Relaxed crystal structures

AgAuBr2Cl2 (C2/c), relaxed in vdW-DF-cx:
{"group": "C2/c", "cell": {"a": 12.713, "b": 4.143, "c": 13.161, "beta": 117.71}, "sites": [["Ag", "4e", 0, 0.5297, 0.25], ["Au", "4a", 0, 0, 0], ["Br", "8f", 0.1448, 0.3447, 0.1566], ["Cl", "8f", 0.1179, 0.0184, 0.9087]]}

AgBr (Fm-3m), relaxed in vdW-DF-cx:
{"group": "Fm-3m", "cell": {"a": 5.708}, "sites": [["Ag", "4a", 0, 0, 0], ["Br", "4b", 0.5, 0.5, 0.5]]}

AgBr (Fm-3m), relaxed in HSE06+D3:
{"group": "Fm-3m", "cell": {"a": 5.705}, "sites": [["Ag", "4a", 0, 0, 0], ["Br", "4b", 0.5, 0.5, 0.5]]}

AuBr (P42/ncm), relaxed in vdW-DF-cx:
{"group": "P4_2/ncm", "origin": 2, "cell": {"a": 4.119, "c": 12.773}, "sites": [["Au", "4d", 0, 0, 0], ["Br", "4e", 0.25, 0.25, 0.1582]]}

AgBr (P-3m1), relaxed in vdW-DF-cx:
{"group": "P-3m1", "cell": {"a": 4.254, "c": 6.871}, "sites": [["Ag", "2d", "1/3", "2/3", 0.1151], ["Br", "2d", "1/3", "2/3", 0.7126]]}

AgBr (P4/nmm), relaxed in vdW-DF-cx:
{"group": "P4/nmm", "origin": 1, "cell": {"a": 4.261, "c": 5.589}, "sites": [["Ag", "2a", 0, 0, 0], ["Br", "2c", 0, 0.5, 0.3091]]}

Ag3AuBr4 (P-42m), relaxed in vdW-DF-cx:
{"group": "P-42m", "cell": {"a": 5.838, "c": 5.927}, "sites": [["Au", "1a", 0, 0, 0], ["Ag", "1d", 0.5, 0.5, 0], ["Ag", "2e", 0.5, 0, 0], ["Br", "4n", 0.2509, 0.2509, 0.3096]]}

AgCl (Fm-3m), relaxed in vdW-DF-cx:
{"group": "Fm-3m", "cell": {"a": 5.48}, "sites": [["Ag", "4a", 0, 0, 0], ["Cl", "4b", 0.5, 0.5, 0.5]]}

AgBr (P4/nmm), relaxed in vdW-DF-cx:
{"group": "P4/nmm", "origin": 1, "cell": {"a": 4.085, "c": 18.043}, "sites": [["Ag", "2c", 0, 0.5, 0.0688], ["Ag", "4f", 0, 0, 0.3322], ["Br", "2c", 0, 0.5, 0.9165], ["Br", "2c", 0, 0.5, 0.2295], ["Br", "2c", 0, 0.5, 0.5658]]}

AgBr (R-3m), relaxed in vdW-DF-cx:
{"group": "R-3m", "cell": {"a": 4.258, "c": 20.245}, "sites": [["Ag", "6c", 0, 0, 0.3727], ["Br", "6c", 0, 0, 0.236]]}

AgBr (Cmcm), relaxed in vdW-DF-cx:
{"group": "Cmcm", "cell": {"a": 3.854, "b": 11.258, "c": 4.065}, "sites": [["Ag", "4c", 0, 0.4062, 0.25], ["Br", "4c", 0, 0.1374, 0.25]]}

AgAuBr2 (Ibam), relaxed in vdW-DF-cx:
{"group": "Ibam", "cell": {"a": 4.993, "b": 13.479, "c": 6.209}, "sites": [["Ag", "4a", 0, 0, 0.25], ["Au", "4d", 0.5, 0, 0], ["Br", "8j", 0.2351, 0.1532, 0]]}

AgBr (P4/nmm), relaxed in HSE06+D3:
{"group": "P4/nmm", "origin": 1, "cell": {"a": 4.85, "c": 3.982}, "sites": [["Ag", "2a", 0, 0, 0], ["Br", "2c", 0, 0.5, 0.3246]]}

AgBr (P4/nmm), relaxed in vdW-DF-cx:
{"group": "P4/nmm", "origin": 1, "cell": {"a": 4.8, "c": 4.094}, "sites": [["Ag", "2a", 0, 0, 0], ["Br", "2c", 0, 0.5, 0.3287]]}

Ag2BrCl (P4mm), relaxed in vdW-DF-cx:
{"group": "P4mm", "cell": {"a": 4.769, "c": 3.846}, "sites": [["Ag", "2c", 0.5, 0, 0], ["Br", "1a", 0, 0, 0.3649], ["Cl", "1b", 0.5, 0.5, 0.7032]]}

Ag2BrCl (R-3m), relaxed in vdW-DF-cx:
{"group": "R-3m", "cell": {"a": 3.97, "c": 19.254}, "sites": [["Ag", "6c", 0, 0, 0.2464], ["Br", "3a", 0, 0, 0], ["Cl", "3b", 0, 0, 0.5]]}

Ag2BrCl (Amm2), relaxed in vdW-DF-cx:
{"group": "Amm2", "cell": {"a": 5.03, "b": 5.446, "c": 6.425}, "sites": [["Ag", "2a", 0, 0, 0.1114], ["Ag", "2b", 0.5, 0, 0.8741], ["Br", "2a", 0, 0, 0.6794], ["Cl", "2b", 0.5, 0, 0.2833]]}
